Relaxed structures: K3TaSe2Po2

In K3TaSe2Po2, one Ta atom in 4 was replaced by Hf or W. All runs used one cell of 32 atoms, in which the atoms and the lattice relaxed.

K3TaSe2Po2 (Fmm2), relaxed in r2SCAN:
{"group": "Fmm2", "cell": {"a": 11.193, "b": 12.468, "c": 8.7}, "sites": [["K", "4a", 0, 0, 0.0034], ["K", "8b", 0.25, 0.25, 0.4063], ["Po", "8c", 0, 0.1821, 0.656], ["Se", "8d", 0.173, 0, 0.3209], ["Ta", "4a", 0, 0, 0.4795]]}

K3TaSe2Po2 (Fmm2), relaxed in PBEsol:
{"group": "Fmm2", "cell": {"a": 11.083, "b": 12.273, "c": 8.537}, "sites": [["K", "4a", 0, 0, 0.0017], ["K", "8b", 0.25, 0.25, 0.4097], ["Po", "8c", 0, 0.1841, 0.6581], ["Se", "8d", 0.1745, 0, 0.3169], ["Ta", "4a", 0, 0, 0.4784]]}

Hf substituting for Ta in K3TaSe2Po2 (Fmm2), 1 in 4, relaxed in r2SCAN:
32
Lattice="11.3873 0 0 5.6936 6.1994 -8.6181 5.6936 6.1994 8.6181" pbc="T T T"
K 5.694 6.199 -8.614
Se 7.631 6.199 -5.874
Se 15.143 6.199 -5.874
Ta 5.694 6.199 -4.501
K 11.387 6.199 -4.243
Po 5.694 3.923 -2.969
Po 17.081 8.476 -2.969
Po 11.387 2.402 -2.928
Po 11.387 9.996 -2.928
Se 9.45 6.199 -1.556
Se 13.325 6.199 -1.556
K 8.53 3.12 -0.792
K 14.244 3.12 -0.792
K 8.53 9.278 -0.792
K 14.244 9.278 -0.792
Ta 11.387 6.199 -0.188
K 5.694 6.199 0.095
Po 11.387 3.903 1.317
Po 11.387 8.496 1.317
Po 5.694 2.274 1.365
Po 17.081 10.125 1.365
Se 7.719 6.199 2.707
Se 15.055 6.199 2.707
K 8.538 3.134 3.512
K 14.236 3.134 3.512
K 8.538 9.265 3.512
K 14.236 9.265 3.512
Hf 5.694 6.199 4.129
K 11.387 6.199 4.315
Se 9.45 6.199 7.074
Se 13.325 6.199 7.074
Ta 11.387 6.199 8.449

Hf substituting for Ta in K3TaSe2Po2 (Fmm2), 1 in 4, relaxed in PBEsol:
32
Lattice="11.3777 0 0 5.6888 6.0681 -8.4072 5.6888 6.0681 8.4072" pbc="T T T"
Se 7.625 6.068 -5.776
Se 15.131 6.068 -5.776
Ta 5.689 6.068 -4.407
K 11.378 6.068 -4.164
Po 5.689 3.797 -2.883
Po 17.067 8.339 -2.883
Po 11.378 2.4 -2.836
Po 11.378 9.736 -2.836
Se 9.439 6.068 -1.557
Se 13.317 6.068 -1.557
K 8.522 3.055 -0.73
K 14.234 3.055 -0.73
K 8.522 9.081 -0.73
K 14.234 9.081 -0.73
Ta 11.378 6.068 -0.193
K 5.689 6.068 0.066
Po 11.378 3.775 1.301
Po 11.378 8.361 1.301
Po 5.689 2.27 1.351
Po 17.067 9.866 1.351
Se 7.712 6.068 2.601
Se 15.044 6.068 2.601
K 8.531 3.068 3.467
K 14.225 3.068 3.467
K 8.531 9.068 3.467
K 14.225 9.068 3.467
Hf 5.689 6.068 4.02
K 11.378 6.068 4.19
Se 9.443 6.068 6.861
Se 13.313 6.068 6.861
Ta 11.378 6.068 8.232
K 5.689 6.068 8.382

W substituting for Ta in K3TaSe2Po2 (Fmm2), 1 in 4, spin-polarized, relaxed in r2SCAN:
32
Lattice="11.1587 0 0 5.5794 6.2264 -8.6998 5.5794 6.2264 8.6998" pbc="T T T"
K 5.579 6.226 -8.683
Se 7.514 6.226 -5.91
Se 14.803 6.226 -5.91
Ta 5.579 6.226 -4.529
K 11.159 6.226 -4.331
Po 11.159 2.198 -3.006
Po 5.579 3.959 -2.991
Po 16.738 8.494 -2.991
Po 11.159 10.255 -3.006
Se 9.224 6.226 -1.558
Se 13.093 6.226 -1.558
K 2.778 3.101 -0.817
K 8.381 3.101 -0.817
K 8.381 9.352 -0.817
K 13.936 9.352 -0.817
Ta 11.159 6.226 -0.181
K 5.579 6.226 0.028
Po 5.579 2.274 1.35
Po 11.159 3.965 1.366
Po 11.159 8.488 1.366
Po 16.738 10.179 1.35
Se 7.535 6.226 2.823
Se 14.782 6.226 2.823
K 2.803 3.102 3.551
K 8.356 3.102 3.551
K 13.962 9.35 3.551
K 19.514 9.35 3.551
W 5.579 6.226 4.104
K 11.159 6.226 4.388
Se 9.223 6.226 7.137
Se 13.095 6.226 7.137
Ta 11.159 6.226 8.52
